Relaxed structures from a DFT study of these cases:
- an O vacancy with added H near the interface of SiO2 on 4H-SiC(11-20)
- an O vacancy near the interface of SiO2 on 4H-SiC(11-20)

They can include metastable forms and reference structures, such as a clean host or a free molecule. Learned potentials proposed many of the starting structures, and made any amorphous part.

A periodic cell (C80H5O57Si106, net moment 1 μB), relaxed in r2SCAN:
248
Lattice="10.6618 0 0 0 10.0772 0 0.455 0.5969 26.1351" pbc="T T T"
C 8.099 2.119 0.52
Si 2.802 0.163 0.618
C 2.822 2.085 0.583
C 6.416 9.525 0.614
Si 8.116 0.218 0.711
Si 4.569 5.195 0.716
C 4.549 7.084 0.657
C 10.047 7.229 0.737
Si 6.341 7.629 0.659
Si 1.018 2.641 0.766
Si 6.327 2.731 0.766
C 0.931 4.537 0.775
C 6.335 4.602 0.812
Si 9.919 5.359 0.779
C 1.084 9.52 0.754
Si 1.173 7.676 0.884
Si 9.019 2.736 2.134
Si 0.124 0.178 2.222
Si 5.446 0.156 2.16
Si 3.695 2.675 2.183
C 3.683 4.559 2.237
C 7.268 7.114 2.218
Si 3.717 7.719 2.248
Si 9.044 7.777 2.231
C 3.672 9.623 2.193
C 9.012 9.665 2.226
C 5.459 2.044 2.256
C 0.117 2.062 2.259
C 9.025 4.627 2.264
Si 1.91 5.169 2.285
Si 7.247 5.23 2.304
C 1.98 7.039 2.368
Si 2.799 0.173 3.746
C 2.792 2.065 3.738
C 8.132 2.094 3.718
C 6.355 9.621 3.723
Si 8.126 0.201 3.757
Si 1.011 2.686 3.792
Si 6.349 2.688 3.781
C 1.015 4.567 3.815
C 6.348 4.578 3.81
Si 4.576 5.205 3.779
Si 9.909 5.218 3.803
C 4.61 7.105 3.773
C 9.914 7.12 3.781
Si 1.034 7.725 3.821
Si 6.378 7.737 3.762
C 1.026 9.615 3.762
Si 0.133 0.173 5.308
Si 5.463 0.172 5.284
C 0.128 2.064 5.324
C 5.463 2.065 5.314
Si 3.684 2.688 5.291
Si 9.016 2.698 5.291
C 3.687 4.578 5.316
C 9.018 4.585 5.329
Si 1.912 5.208 5.337
Si 7.241 5.213 5.334
C 1.921 7.104 5.346
C 7.252 7.109 5.308
Si 3.699 7.729 5.308
Si 9.023 7.739 5.315
C 3.688 9.618 5.291
C 9.013 9.63 5.298
Si 2.799 0.171 6.837
Si 8.127 0.177 6.84
C 2.795 2.066 6.834
C 8.126 2.071 6.837
C 4.584 7.105 6.842
Si 6.359 7.732 6.843
C 1.02 9.62 6.85
C 6.351 9.62 6.831
Si 1.017 2.69 6.863
Si 6.349 2.691 6.855
C 1.023 4.579 6.871
C 6.353 4.58 6.865
Si 4.578 5.21 6.854
Si 9.91 5.214 6.861
C 9.913 7.111 6.853
Si 1.028 7.731 6.869
C 5.459 2.067 8.394
C 10.789 2.069 8.406
Si 3.681 2.688 8.377
Si 9.013 2.694 8.386
C 3.69 4.577 8.391
C 9.021 4.582 8.393
Si 1.915 5.21 8.405
Si 7.246 5.212 8.397
C 1.919 7.107 8.4
C 7.25 7.107 8.381
Si 3.695 7.728 8.378
Si 9.024 7.733 8.388
C 3.685 9.617 8.378
C 9.014 9.622 8.381
Si 5.461 10.249 8.379
Si 10.791 10.252 8.392
C 2.788 2.061 9.907
C 8.121 2.068 9.926
Si 6.344 2.69 9.941
C 1.029 4.58 9.946
C 6.36 4.579 9.936
Si 4.584 5.206 9.929
Si 9.916 5.212 9.925
C 4.591 7.1 9.903
C 9.922 7.107 9.923
Si 1.032 7.733 9.935
Si 6.366 7.731 9.916
C 1.013 9.624 9.935
C 6.346 9.62 9.921
Si 2.792 10.245 9.92
Si 8.123 10.25 9.921
Si 1.014 2.692 9.953
Si 3.669 2.682 11.44
C 7.279 7.107 11.445
Si 3.704 7.715 11.434
C 5.445 2.069 11.486
C 10.774 2.083 11.516
Si 9.003 2.694 11.466
C 3.697 4.564 11.466
C 9.035 4.582 11.46
Si 1.93 5.212 11.482
Si 7.257 5.21 11.468
C 1.929 7.106 11.464
Si 9.05 7.738 11.463
C 3.678 9.605 11.46
C 9.007 9.625 11.458
Si 5.443 10.254 11.461
Si 10.783 10.26 11.48
C 2.737 2.037 12.921
C 4.649 7.038 12.906
C 8.085 2.05 12.999
Si 6.331 2.69 13.044
C 6.379 4.573 13.024
Si 4.598 5.161 13.011
Si 9.95 5.233 12.976
C 9.953 7.116 13.008
Si 1.073 7.745 13.018
Si 6.384 7.741 12.958
C 0.999 9.622 13.017
C 6.305 9.632 12.995
Si 2.765 10.234 12.997
Si 8.084 10.229 12.993
Si 1.019 2.727 13.07
C 1.082 4.624 13.056
Si 3.568 2.595 14.448
Si 8.973 2.733 14.448
Si 3.857 7.681 14.407
C 9.037 4.612 14.484
Si 7.287 5.301 14.502
C 2.074 7.207 14.539
C 7.262 7.161 14.505
Si 9.021 7.704 14.534
C 3.721 9.522 14.49
C 8.988 9.56 14.475
Si 10.697 10.219 14.521
C 5.356 2.04 14.574
C 10.718 2.038 14.595
C 3.725 4.499 14.597
Si 1.992 5.327 14.608
Si 5.449 10.221 14.59
H 8.495 9.937 15.379
H 2.867 2.08 15.64
O 4.759 7.259 15.742
O 0.96 5.054 15.836
O 3.06 9.476 15.818
O 6.2 9.462 15.846
O 5.468 2.693 15.889
O 6.437 5.006 15.866
Si 10.014 5.314 15.924
O 9.701 6.925 15.86
O 0.56 9.466 15.874
O 8.444 2.341 15.968
O 0.332 2.43 16.005
Si 4.988 4.287 15.997
Si 6.297 7.814 15.979
Si 1.782 8.405 15.97
Si 9.675 2.805 16.951
O 9.596 4.425 17.227
O 4.359 4.623 17.433
O 6.949 7.469 17.43
O 1.654 7.599 17.354
O 9.665 2.06 18.349
Si 7.175 8.102 18.919
Si 4.555 4.298 18.995
Si 1.729 7.792 18.953
O 8.613 8.863 18.973
O 5.869 9.033 19.148
O 3.299 8.069 19.217
O 3.936 2.862 19.311
O 6.125 4.292 19.356
O 0.628 8.914 19.358
O 3.785 10.463 19.609
O 1.412 6.466 19.84
Si 9.317 2.107 19.923
O 3.793 5.382 19.894
Si 4.421 9.028 19.856
Si 9.833 9.203 20.006
O 7.211 7.061 20.148
O 7.768 2.437 20.18
Si 3.298 1.743 20.251
O 1.697 1.923 20.26
O 9.688 0.655 20.475
O 10.184 3.205 20.73
Si 6.873 3.683 20.658
Si 2.489 5.701 20.791
Si 1.006 2.954 21.299
O 7.739 4.85 21.343
O 1.815 4.351 21.35
O 9.72 8.392 21.39
O 4.595 8.643 21.415
Si 7.179 6.338 21.596
O 3.706 1.778 21.812
O 5.793 3.241 21.752
O 3.019 6.602 22.035
O 5.66 6.353 22.167
Si 4.412 7.363 22.388
Si 4.991 2.203 22.672
H 10.839 5.987 22.741
O 8.11 6.994 22.745
O 1.014 2.301 22.79
Si 8.985 8.348 22.82
O 5.894 0.918 22.985
O 7.987 9.575 23.129
Si 7.187 0.659 23.92
O 8.069 2.025 23.926
O 4.416 7.893 23.911
O 4.534 2.899 24.044
O 10.035 3.766 24.049
O 10.132 8.287 23.967
Si 0.857 3.134 24.164
O 2.222 4.025 24.338
O 7.589 4.562 24.434
Si 8.637 3.301 24.745
Si 3.636 3.671 25.122
Si 3.963 8.354 25.378
Si 10.302 8.986 25.407
O 6.472 10.47 25.38
O 4.316 5.1 25.53
Si 7.766 5.797 25.501
O 7.448 7.422 25.463
O 0.969 9.959 25.526
O 3.871 9.993 25.479
O 9.148 10.12 25.525
O 0.76 2.454 25.636
H 6.012 2.885 25.739
O 9.377 5.655 25.676
O 2.474 7.746 25.701
H 1.913 5.532 26.04

A periodic cell (C80H5O57Si106, net moment 1 μB), relaxed in r2SCAN:
248
Lattice="10.6618 0 0 0 10.0772 0 0.455 0.5969 26.1351" pbc="T T T"
Si 2.761 0.172 0.609
C 2.804 2.105 0.588
C 8.073 2.084 0.552
Si 4.56 5.233 0.71
C 4.53 7.117 0.659
C 1.032 9.513 0.741
Si 8.063 0.214 0.811
Si 0.999 2.647 0.779
Si 6.296 2.739 0.784
C 0.903 4.541 0.789
C 6.331 4.635 0.767
Si 9.878 5.336 0.784
C 10.014 7.202 0.777
Si 6.299 7.771 0.797
C 6.329 9.647 0.772
Si 1.143 7.668 0.884
Si 0.096 0.18 2.235
Si 3.668 2.709 2.195
Si 8.995 2.735 2.153
C 3.667 4.591 2.234
C 3.625 9.651 2.204
Si 5.387 0.218 2.251
C 0.095 2.066 2.269
C 5.427 2.098 2.296
C 8.995 4.627 2.272
Si 1.888 5.188 2.29
Si 7.227 5.253 2.29
C 7.254 7.134 2.285
Si 3.692 7.745 2.255
Si 9.027 7.775 2.275
C 8.991 9.66 2.283
C 1.955 7.058 2.375
C 2.767 2.087 3.748
C 8.106 2.107 3.737
Si 2.763 0.194 3.76
Si 8.098 0.214 3.798
Si 0.987 2.7 3.803
Si 6.327 2.722 3.806
C 0.995 4.581 3.82
C 6.329 4.608 3.807
Si 4.555 5.23 3.784
Si 9.887 5.228 3.812
C 4.585 7.129 3.782
C 9.896 7.127 3.81
Si 1.013 7.738 3.833
Si 6.351 7.763 3.804
C 0.998 9.628 3.776
C 6.323 9.648 3.772
Si 0.108 0.189 5.322
Si 5.438 0.196 5.318
C 0.105 2.08 5.335
C 5.44 2.089 5.334
Si 3.662 2.71 5.302
Si 8.994 2.715 5.306
C 3.667 4.599 5.319
C 8.997 4.601 5.338
Si 1.892 5.225 5.343
Si 7.222 5.237 5.338
C 7.232 7.13 5.338
Si 3.676 7.75 5.317
Si 9.003 7.754 5.338
C 3.662 9.64 5.302
C 8.991 9.644 5.326
C 1.902 7.12 5.354
Si 2.776 0.192 6.846
C 2.775 2.086 6.842
C 4.566 7.125 6.847
Si 8.106 0.195 6.862
C 8.105 2.089 6.851
Si 0.998 2.708 6.872
Si 6.329 2.712 6.869
C 1.004 4.596 6.876
C 6.335 4.6 6.869
Si 4.561 5.23 6.858
Si 9.892 5.231 6.869
C 9.898 7.126 6.867
Si 1.011 7.749 6.876
Si 6.34 7.752 6.862
C 1 9.638 6.859
C 6.33 9.64 6.854
Si 5.442 0.192 8.392
Si 10.773 0.193 8.402
C 5.441 2.086 8.405
C 10.771 2.087 8.415
Si 3.664 2.708 8.384
Si 8.996 2.712 8.397
C 3.674 4.596 8.394
C 9.005 4.599 8.399
Si 1.9 5.228 8.409
Si 7.231 5.231 8.401
C 1.904 7.124 8.401
C 7.236 7.125 8.389
Si 3.679 7.747 8.38
Si 9.01 7.751 8.399
C 3.667 9.636 8.382
C 8.998 9.639 8.395
C 2.773 2.08 9.912
C 8.106 2.086 9.937
Si 6.33 2.709 9.947
C 1.016 4.596 9.948
C 6.347 4.597 9.938
Si 4.572 5.225 9.929
Si 9.904 5.229 9.93
C 4.579 7.119 9.898
C 9.911 7.124 9.927
Si 6.354 7.749 9.918
Si 1.019 7.75 9.934
C 0.999 9.642 9.939
C 6.333 9.639 9.925
Si 2.776 10.264 9.921
Si 8.109 10.268 9.932
Si 0.999 2.71 9.96
Si 3.656 2.701 11.443
C 7.274 7.124 11.436
Si 3.693 7.734 11.425
C 5.433 2.088 11.489
C 10.761 2.1 11.523
Si 8.992 2.711 11.476
C 3.686 4.582 11.465
C 9.024 4.598 11.464
Si 1.919 5.229 11.482
Si 7.248 5.228 11.466
C 1.92 7.123 11.454
Si 9.042 7.754 11.466
C 3.667 9.624 11.453
C 8.997 9.641 11.465
Si 5.432 10.274 11.459
Si 10.77 10.278 11.485
C 2.726 2.057 12.923
C 4.649 7.055 12.886
Si 6.38 7.76 12.94
C 8.077 2.066 13.01
Si 6.324 2.71 13.044
C 6.372 4.59 13.019
Si 4.592 5.18 13.006
Si 9.944 5.247 12.98
C 9.949 7.13 13.007
Si 1.066 7.762 13.002
C 0.99 9.638 13.017
C 6.3 9.651 12.984
Si 8.078 10.246 12.999
Si 2.755 10.255 12.985
Si 1.008 2.741 13.077
C 1.073 4.638 13.054
Si 3.558 2.62 14.448
Si 3.856 7.703 14.376
Si 8.968 2.743 14.463
C 9.032 4.623 14.488
Si 7.286 5.321 14.491
C 2.077 7.222 14.5
C 7.261 7.18 14.475
Si 9.02 7.715 14.535
C 3.718 9.545 14.458
C 8.982 9.572 14.481
Si 10.695 10.223 14.532
C 10.715 2.044 14.609
C 5.345 2.066 14.568
C 3.721 4.523 14.595
Si 1.987 5.347 14.6
Si 5.438 10.251 14.567
H 8.49 9.947 15.386
H 2.861 2.111 15.644
O 4.757 7.29 15.712
O 0.955 5.068 15.826
O 3.049 9.512 15.776
O 6.189 9.499 15.819
O 5.467 2.718 15.883
O 6.44 5.031 15.855
Si 10.009 5.317 15.931
O 9.691 6.928 15.862
Si 6.292 7.853 15.925
Si 1.803 8.407 15.927
O 0.553 9.44 15.876
O 8.443 2.349 15.985
O 0.332 2.43 16.021
Si 4.992 4.314 15.99
Si 9.676 2.797 16.975
O 9.605 4.421 17.238
O 1.813 7.518 17.259
O 6.986 7.529 17.344
O 4.4 4.664 17.439
O 9.662 2.032 18.365
Si 1.941 7.789 18.841
Si 7.259 8.077 18.844
Si 4.607 4.216 18.968
O 8.773 8.644 18.987
O 3.528 8.046 19.076
O 0.867 8.986 19.109
O 3.879 2.812 19.18
O 6.054 9.118 19.181
O 6.176 4.055 19.302
O 3.863 10.434 19.641
O 1.618 6.474 19.735
Si 4.569 9.023 19.823
O 7.057 6.869 19.89
Si 10.093 9.05 19.891
Si 9.366 1.947 19.952
O 3.938 5.273 19.971
Si 3.313 1.724 20.199
O 1.711 1.877 20.241
O 7.818 2.265 20.27
O 9.771 0.47 20.419
Si 6.935 3.554 20.641
O 10.192 3.064 20.78
Si 2.579 5.663 20.76
O 10.396 8.082 21.126
O 7.77 4.799 21.24
Si 1.047 2.916 21.291
O 1.785 4.359 21.284
Si 7.174 6.286 21.377
O 4.671 8.604 21.381
H 9.686 7.557 21.516
O 3.715 1.88 21.754
O 5.878 3.218 21.792
O 3.1 6.551 22.021
O 5.767 6.377 22.177
O 8.288 7.137 22.204
Si 4.471 7.347 22.377
Si 4.957 2.265 22.683
O 1.115 2.289 22.794
O 5.75 0.945 23.108
O 7.491 9.282 23.482
Si 8.271 7.904 23.625
O 4.409 7.894 23.898
O 8.102 1.775 23.95
O 4.481 3.011 24.015
O 10.004 3.613 24.03
Si 6.98 0.607 24.081
O 9.799 8.162 24.114
Si 0.866 3.095 24.167
O 2.167 4.07 24.367
O 7.58 4.26 24.431
O 7.407 6.923 24.589
Si 8.656 3.063 24.761
Si 3.593 3.725 25.136
Si 7.762 5.563 25.376
Si 3.936 8.355 25.366
O 4.273 5.152 25.538
Si 10.207 8.95 25.473
O 0.88 9.925 25.512
O 3.808 9.992 25.463
O 0.77 2.431 25.648
O 9.05 10.069 25.638
O 6.331 10.644 25.58
O 9.361 5.584 25.666
O 2.451 7.736 25.703
H 5.932 2.927 25.785
H 1.874 5.539 26.05

A periodic cell (C80H5O57Si106, net moment 1 μB), relaxed in r2SCAN:
248
Lattice="10.6618 0 0 0 10.0772 0 0.455 0.5969 26.1351" pbc="T T T"
C 8.113 2.124 0.505
Si 2.814 0.167 0.629
C 2.83 2.089 0.586
C 6.418 9.534 0.588
Si 8.124 0.217 0.699
Si 4.575 5.197 0.724
C 4.555 7.083 0.654
C 10.057 7.231 0.73
Si 6.342 7.64 0.658
C 1.097 9.524 0.748
Si 1.03 2.644 0.781
Si 6.334 2.729 0.77
C 0.94 4.539 0.772
C 6.341 4.603 0.813
Si 9.928 5.358 0.788
Si 1.187 7.678 0.892
Si 5.451 0.145 2.15
Si 9.031 2.736 2.139
Si 0.138 0.179 2.221
Si 3.705 2.675 2.192
C 3.689 4.558 2.236
C 7.273 7.115 2.204
Si 9.046 7.78 2.234
C 3.68 9.622 2.188
C 9.019 9.667 2.209
C 5.471 2.04 2.251
C 0.128 2.061 2.26
C 9.034 4.626 2.261
Si 1.916 5.169 2.292
Si 7.255 5.233 2.31
Si 3.732 7.726 2.257
C 1.987 7.039 2.369
Si 2.806 0.171 3.743
C 2.803 2.063 3.74
C 8.143 2.093 3.713
C 6.361 9.625 3.716
Si 8.129 0.2 3.759
Si 1.021 2.684 3.798
Si 6.359 2.687 3.782
C 1.02 4.566 3.816
C 6.355 4.579 3.808
Si 4.582 5.207 3.785
Si 9.914 5.219 3.807
C 4.612 7.104 3.776
C 9.913 7.12 3.775
Si 1.035 7.727 3.829
Si 6.377 7.745 3.754
C 1.03 9.614 3.757
Si 0.137 0.164 5.309
Si 5.474 0.174 5.285
C 0.136 2.059 5.325
C 5.472 2.066 5.312
Si 3.693 2.686 5.295
Si 9.024 2.696 5.293
C 3.693 4.576 5.316
C 9.022 4.584 5.329
Si 1.918 5.208 5.341
Si 7.245 5.215 5.336
C 1.921 7.101 5.346
C 7.249 7.112 5.303
Si 3.698 7.73 5.31
Si 9.023 7.741 5.315
C 3.693 9.618 5.291
C 9.017 9.628 5.294
Si 2.804 0.169 6.841
Si 8.128 0.173 6.835
C 2.802 2.063 6.835
C 8.132 2.067 6.837
C 4.581 7.103 6.842
Si 6.357 7.733 6.844
C 6.353 9.618 6.831
Si 1.024 2.687 6.865
Si 6.355 2.688 6.855
C 1.027 4.576 6.872
C 6.356 4.578 6.867
Si 4.581 5.21 6.855
Si 9.913 5.212 6.863
C 9.909 7.108 6.854
Si 1.025 7.732 6.866
C 1.024 9.618 6.852
C 5.464 2.061 8.396
C 10.793 2.065 8.408
Si 3.685 2.684 8.378
Si 9.018 2.689 8.386
C 3.692 4.574 8.393
C 9.024 4.578 8.395
Si 1.916 5.208 8.406
Si 7.248 5.21 8.398
C 1.914 7.104 8.402
C 7.246 7.104 8.382
Si 3.693 7.728 8.378
Si 9.02 7.731 8.388
C 3.685 9.613 8.383
C 9.015 9.62 8.384
Si 5.461 10.241 8.378
Si 10.794 10.25 8.394
C 2.79 2.055 9.911
C 8.123 2.064 9.93
Si 6.346 2.685 9.939
C 1.029 4.574 9.95
C 6.362 4.574 9.939
Si 4.585 5.202 9.928
Si 9.915 5.208 9.926
C 4.585 7.095 9.906
C 9.917 7.103 9.926
Si 1.028 7.729 9.935
Si 6.36 7.729 9.912
C 1.012 9.619 9.94
C 6.345 9.617 9.927
Si 2.791 10.238 9.919
Si 8.124 10.245 9.922
Si 1.016 2.687 9.953
Si 3.669 2.675 11.439
C 7.273 7.101 11.447
Si 3.698 7.712 11.431
C 5.446 2.063 11.489
C 10.773 2.075 11.521
Si 9.003 2.687 11.468
C 3.695 4.558 11.467
C 9.033 4.575 11.466
Si 1.927 5.206 11.483
Si 7.255 5.205 11.467
C 1.923 7.1 11.47
Si 9.044 7.734 11.463
C 3.675 9.6 11.469
C 9.004 9.619 11.465
Si 5.441 10.249 11.464
Si 10.78 10.252 11.479
C 2.734 2.029 12.925
C 4.643 7.033 12.909
C 8.083 2.041 13.008
Si 6.328 2.682 13.044
C 6.375 4.566 13.031
Si 4.593 5.156 13.004
Si 9.945 5.223 12.978
C 9.945 7.106 13.016
Si 1.064 7.739 13.014
Si 6.38 7.737 12.953
C 0.995 9.614 13.025
C 6.303 9.624 13.004
Si 2.763 10.227 13.002
Si 8.082 10.219 12.995
Si 1.016 2.718 13.07
C 1.077 4.615 13.062
Si 3.563 2.588 14.444
Si 3.848 7.675 14.402
Si 8.969 2.721 14.453
C 9.031 4.602 14.497
Si 7.279 5.293 14.505
C 2.065 7.197 14.546
C 7.256 7.153 14.509
Si 9.015 7.696 14.535
C 3.713 9.516 14.501
C 8.983 9.552 14.485
Si 10.693 10.209 14.522
C 5.351 2.034 14.575
C 10.716 2.027 14.603
C 3.719 4.493 14.593
Si 1.985 5.315 14.603
Si 5.442 10.218 14.586
H 8.49 9.931 15.387
H 2.868 2.084 15.646
O 4.745 7.251 15.747
O 0.957 5.049 15.844
O 3.054 9.458 15.84
O 5.469 2.694 15.895
O 6.428 5.01 15.88
Si 10.01 5.304 15.925
O 9.688 6.915 15.876
O 0.55 9.459 15.89
O 6.188 9.46 15.855
O 8.447 2.331 15.987
O 0.339 2.411 16.023
Si 4.98 4.283 15.979
Si 6.28 7.812 15.957
Si 1.771 8.396 15.958
Si 9.683 2.795 16.952
O 9.609 4.413 17.246
O 4.325 4.623 17.414
O 6.913 7.486 17.436
O 1.622 7.6 17.372
O 9.668 2.046 18.369
Si 1.73 7.863 18.942
Si 7.13 8.149 18.889
O 8.594 8.906 18.941
Si 4.489 4.322 18.971
O 3.305 8.063 19.212
O 5.847 9.101 19.158
O 4.02 2.834 19.313
O 0.636 9.04 19.313
O 6.039 4.447 19.404
O 3.656 10.456 19.634
O 3.584 5.346 19.819
Si 9.251 2.162 19.918
Si 4.392 9.066 19.86
Si 9.827 9.335 19.87
O 1.31 6.669 19.994
O 7.697 2.511 20.108
O 7.236 7.143 20.143
O 1.694 2.07 20.249
Si 3.283 1.784 20.259
O 9.577 0.685 20.518
Si 6.816 3.751 20.642
O 10.116 3.22 20.761
Si 2.409 5.76 20.828
Si 0.951 3.021 21.328
O 7.737 4.893 21.307
H 10.466 7.647 21.265
O 1.635 4.485 21.417
O 9.854 8.408 21.351
O 4.578 8.675 21.414
Si 7.176 6.374 21.561
O 3.706 1.804 21.812
O 5.768 3.304 21.758
O 3.038 6.62 22.044
O 5.679 6.41 22.155
Si 4.418 7.405 22.405
Si 4.995 2.233 22.674
O 8.188 7.022 22.656
O 1.007 2.318 22.786
O 5.938 0.962 22.924
Si 8.968 8.385 22.901
O 8.021 9.641 23.03
Si 7.209 0.717 23.898
O 8.112 2.061 23.892
O 4.429 7.92 23.915
O 10.17 8.308 23.945
O 10.061 3.802 24.041
O 4.546 2.893 24.054
Si 0.873 3.15 24.178
O 2.249 4.023 24.321
O 7.61 4.587 24.417
Si 8.664 3.332 24.753
Si 3.65 3.671 25.142
O 6.497 10.471 25.326
O 7.451 7.427 25.433
Si 3.971 8.366 25.399
Si 10.322 8.997 25.43
O 4.331 5.104 25.522
Si 7.769 5.801 25.519
O 0.976 9.973 25.509
O 3.883 10.004 25.475
O 9.143 10.11 25.489
O 0.769 2.465 25.636
H 6.029 2.896 25.73
O 9.383 5.665 25.677
O 2.477 7.755 25.691
H 1.927 5.536 26.041

A periodic cell (C80H5O57Si106, charge -1), relaxed in r2SCAN:
248
Lattice="10.6618 0 0 0 10.0772 0 0.455 0.5969 26.1351" pbc="T T T"
C 8.103 2.13 0.53
Si 2.816 0.168 0.617
C 2.826 2.091 0.588
C 6.42 9.54 0.633
Si 8.119 0.235 0.73
Si 4.578 5.204 0.702
C 4.554 7.094 0.657
Si 6.344 7.645 0.669
Si 1.022 2.649 0.765
Si 6.333 2.754 0.756
C 0.933 4.548 0.776
C 6.346 4.626 0.792
Si 9.92 5.376 0.773
C 10.065 7.242 0.774
C 1.1 9.532 0.774
Si 1.192 7.686 0.89
Si 9.02 2.749 2.13
Si 0.131 0.191 2.229
Si 5.453 0.172 2.165
Si 3.699 2.687 2.178
C 3.688 4.57 2.232
C 7.275 7.129 2.231
Si 3.726 7.728 2.243
Si 9.052 7.791 2.245
C 3.682 9.634 2.199
C 9.019 9.678 2.244
C 0.12 2.075 2.264
C 5.465 2.062 2.254
C 9.028 4.64 2.263
Si 1.915 5.18 2.281
Si 7.25 5.245 2.289
C 1.992 7.048 2.379
Si 2.804 0.185 3.744
C 2.795 2.078 3.739
C 8.134 2.108 3.722
C 6.36 9.636 3.731
Si 8.13 0.215 3.763
Si 1.013 2.699 3.79
Si 6.352 2.703 3.775
C 1.018 4.58 3.816
C 6.351 4.592 3.805
Si 4.58 5.218 3.772
Si 9.91 5.231 3.799
C 4.615 7.118 3.776
C 9.919 7.133 3.795
Si 1.04 7.737 3.823
Si 6.383 7.751 3.765
C 1.031 9.627 3.771
Si 0.135 0.186 5.309
Si 5.465 0.186 5.283
C 0.128 2.077 5.326
C 5.463 2.079 5.313
Si 3.684 2.701 5.287
Si 9.016 2.712 5.289
C 3.688 4.592 5.314
C 9.019 4.599 5.329
Si 1.914 5.221 5.334
Si 7.242 5.227 5.327
C 7.255 7.123 5.313
Si 3.701 7.742 5.305
Si 9.026 7.752 5.32
C 3.69 9.631 5.293
C 9.015 9.643 5.306
C 1.924 7.117 5.351
Si 2.798 0.185 6.835
Si 8.127 0.191 6.841
C 2.794 2.08 6.832
C 8.124 2.085 6.837
C 4.584 7.119 6.843
Si 6.359 7.746 6.842
C 6.35 9.634 6.832
Si 1.016 2.704 6.861
Si 6.347 2.705 6.85
C 1.022 4.593 6.871
C 6.352 4.594 6.862
Si 4.578 5.223 6.85
Si 9.909 5.228 6.859
C 9.914 7.124 6.858
Si 1.029 7.745 6.869
C 1.02 9.634 6.853
C 5.456 2.081 8.39
C 10.785 2.084 8.406
Si 3.677 2.703 8.374
Si 9.009 2.708 8.384
C 3.687 4.592 8.389
C 9.019 4.596 8.391
Si 1.912 5.224 8.404
Si 7.243 5.226 8.393
C 1.917 7.121 8.402
C 7.248 7.121 8.38
Si 3.693 7.742 8.376
Si 9.023 7.747 8.389
C 3.682 9.631 8.377
C 9.011 9.637 8.383
Si 5.458 10.264 8.374
Si 10.788 10.267 8.392
C 2.782 2.076 9.903
C 8.115 2.083 9.923
Si 6.338 2.705 9.935
C 1.025 4.595 9.944
C 6.355 4.594 9.932
Si 4.579 5.221 9.928
Si 9.912 5.227 9.923
C 4.586 7.115 9.901
C 9.918 7.122 9.922
Si 1.028 7.747 9.935
Si 6.361 7.745 9.912
C 1.008 9.64 9.935
C 6.341 9.635 9.915
Si 2.786 10.26 9.918
Si 8.118 10.265 9.919
Si 1.008 2.707 9.953
Si 3.66 2.697 11.437
C 7.273 7.122 11.438
Si 3.697 7.73 11.431
C 5.437 2.084 11.476
C 10.766 2.098 11.515
Si 8.996 2.709 11.464
C 3.69 4.58 11.463
C 9.028 4.597 11.455
Si 1.923 5.227 11.482
Si 7.25 5.225 11.465
C 1.922 7.122 11.464
Si 9.044 7.753 11.461
C 3.67 9.621 11.456
C 8.999 9.64 11.456
Si 5.436 10.269 11.452
Si 10.775 10.275 11.481
C 2.725 2.053 12.915
C 4.639 7.053 12.899
Si 6.375 7.755 12.95
C 8.077 2.066 12.992
Si 6.323 2.706 13.034
C 6.37 4.588 13.017
Si 4.589 5.176 13.012
Si 9.942 5.25 12.974
C 9.945 7.133 13.003
Si 1.065 7.76 13.02
C 0.987 9.638 13.016
C 6.297 9.646 12.979
Si 8.076 10.246 12.991
Si 2.752 10.25 12.993
Si 1.008 2.743 13.074
C 1.073 4.639 13.053
Si 3.56 2.611 14.441
Si 8.962 2.752 14.446
Si 3.844 7.698 14.399
C 5.346 2.054 14.55
C 9.026 4.631 14.476
Si 7.274 5.319 14.5
C 2.064 7.22 14.537
C 7.251 7.178 14.49
Si 9.008 7.72 14.53
C 3.703 9.538 14.48
C 8.978 9.576 14.473
Si 10.69 10.231 14.53
C 10.706 2.053 14.604
C 3.718 4.512 14.599
Si 1.985 5.341 14.609
Si 5.432 10.239 14.568
H 8.482 9.949 15.377
H 2.862 2.089 15.632
O 4.749 7.281 15.725
O 0.946 5.063 15.827
O 9.697 6.943 15.845
O 3.049 9.488 15.809
O 6.188 9.493 15.813
O 5.469 2.692 15.866
O 6.421 5.016 15.858
Si 10.002 5.332 15.919
O 0.554 9.468 15.875
O 0.299 2.447 16.016
O 8.416 2.367 15.956
Si 4.983 4.281 16.009
Si 6.284 7.848 15.962
Si 1.778 8.407 15.988
Si 9.633 2.83 16.961
O 9.569 4.454 17.215
O 4.349 4.55 17.448
O 6.953 7.519 17.38
O 1.663 7.582 17.355
O 9.587 2.106 18.357
Si 7.04 8.047 18.937
Si 4.577 4.146 19
Si 1.738 7.704 18.978
O 5.805 9.118 19.063
O 3.327 7.93 19.212
O 8.518 8.71 19.159
O 4.008 2.67 19.26
O 6.149 4.134 19.316
O 0.577 8.769 19.369
O 3.563 10.311 19.646
Si 9.28 2.057 19.947
O 3.77 5.161 19.924
O 1.458 6.376 19.864
Si 4.396 8.962 19.85
O 6.69 6.911 19.991
Si 9.81 9.101 20.08
O 1.688 1.999 20.246
Si 3.261 1.659 20.251
O 7.729 2.307 20.266
O 9.73 0.6 20.383
Si 6.843 3.597 20.685
H 8.774 6.616 20.729
O 10.14 3.155 20.764
Si 2.535 5.63 20.84
Si 0.971 2.961 21.326
O 7.696 4.711 21.4
Si 7.471 6.341 21.423
O 4.638 8.607 21.401
O 1.741 4.371 21.469
O 9.838 8.5 21.563
O 5.686 3.171 21.712
O 3.666 1.664 21.819
O 3.174 6.52 22.032
O 5.881 6.379 22.214
Si 4.592 7.293 22.368
Si 4.946 2.135 22.666
O 1.001 2.269 22.809
O 8.15 6.948 22.892
Si 9.004 8.296 22.918
O 5.89 0.886 23.008
O 8.006 9.546 23.213
Si 7.189 0.643 23.934
O 8.071 2.013 23.94
O 4.45 7.878 23.9
O 4.497 2.846 24.042
O 10.041 3.771 24.063
O 10.165 8.25 24.059
Si 0.854 3.122 24.168
O 2.214 4.02 24.356
O 7.588 4.546 24.448
Si 8.637 3.298 24.736
Si 3.637 3.663 25.114
Si 3.98 8.351 25.346
Si 7.776 5.83 25.449
Si 10.318 8.998 25.449
O 6.475 10.497 25.41
O 4.322 5.089 25.528
O 7.463 7.457 25.489
O 3.875 9.994 25.48
O 0.758 2.451 25.649
O 0.99 9.966 25.551
O 9.174 10.139 25.564
H 6.01 2.897 25.739
O 9.383 5.685 25.669
O 2.489 7.752 25.711
H 1.915 5.538 26.039
